Relaxed crystal structures

K2PdBi2 (Cmmm), relaxed in r2SCAN:
{"group": "Cmmm", "cell": {"a": 5.917, "b": 12.327, "c": 4.59}, "sites": [["K", "4i", 0, 0.3532, 0], ["Pd", "2a", 0, 0, 0], ["Bi", "4j", 0, 0.1254, 0.5]]}

CsPbBi (Imm2), relaxed in r2SCAN:
{"group": "Imm2", "cell": {"a": 7.348, "b": 7.096, "c": 10.215}, "sites": [["Cs", "2a", 0, 0, 0.5], ["Cs", "2b", 0, 0.5, 0.2536], ["Pb", "4c", 0.2132, 0, 0.1044], ["Bi", "4d", 0, 0.2144, 0.8879]]}

Cs4PdPb4 (P42/n), relaxed in r2SCAN:
{"group": "P4_2/n", "origin": 1, "cell": {"a": 10.816, "c": 7.036}, "sites": [["Cs", "8g", 0.2997, 0.0513, 0.3577], ["Pb", "8g", 0.1448, 0.0287, 0.8465], ["Pd", "2b", 0, 0, 0.5]]}

CsPbBi (C2221), relaxed in r2SCAN:
{"group": "C222_1", "cell": {"a": 10.261, "b": 10.164, "c": 10.174}, "sites": [["Cs", "4a", 0.7582, 0, 0], ["Cs", "4b", 0, 0.2428, 0.25], ["Pb", "8c", 0.3634, 0.1064, 0.1108], ["Bi", "8c", 0.1488, 0.1093, 0.896]]}

Cs3Pb3Bi (Cm), relaxed in r2SCAN:
{"group": "Cm", "cell": {"a": 10.37, "b": 13.329, "c": 6.913, "beta": 131.78}, "sites": [["Cs", "2a", 0, 0, 0], ["Cs", "4b", 0.2114, 0.2272, 0.6952], ["Pb", "2a", 0.475, 0, 0.1826], ["Pb", "4b", 0.2525, 0.3832, 0.2407], ["Bi", "2a", 0.4958, 0, 0.7362]]}

RbPbBi (C2221), relaxed in r2SCAN:
{"group": "C222_1", "cell": {"a": 10.001, "b": 9.893, "c": 9.879}, "sites": [["Rb", "4a", 0.7576, 0, 0], ["Rb", "4b", 0, 0.2419, 0.25], ["Pb", "8c", 0.3672, 0.1093, 0.1142], ["Bi", "8c", 0.1461, 0.1132, 0.8925]]}

Rb3Pb3Bi (R3c), relaxed in r2SCAN:
{"group": "R3c", "cell": {"a": 13.03, "c": 13.356}, "sites": [["Rb", "18b", 0.0717, 0.7586, 0.233], ["Pb", "18b", 0.118, 0.1465, 0.9493], ["Bi", "6a", 0, 0, 0.1424]]}

CsPbBi (Pc), relaxed in r2SCAN:
{"group": "Pn", "cell": {"a": 7.219, "b": 7.232, "c": 10.184, "beta": 88.57}, "sites": [["Cs", "2a", 0, 0.2581, 0.5], ["Cs", "2a", 0.5036, 0.2572, 0.7503], ["Pb", "2a", 0.2113, 0.2409, 0.1072], ["Pb", "2a", -0.0024, 0.0306, 0.8896], ["Bi", "2a", -0.0045, 0.4602, 0.8963], ["Bi", "2a", 0.7807, 0.2446, 0.1079]]}

CsPbBi (Cmc21), relaxed in r2SCAN:
{"group": "Cmc2_1", "cell": {"a": 7.308, "b": 12.355, "c": 11.863}, "sites": [["Cs", "4a", 0, 0.6747, 0.125], ["Cs", "4a", 0, 0.6604, 0.7491], ["Bi", "4a", 0, 0.0219, 0.1602], ["Bi", "4a", 0, 0.1528, 0.9367], ["Pb", "8b", 0.2113, 0.9365, 0.9456]]}
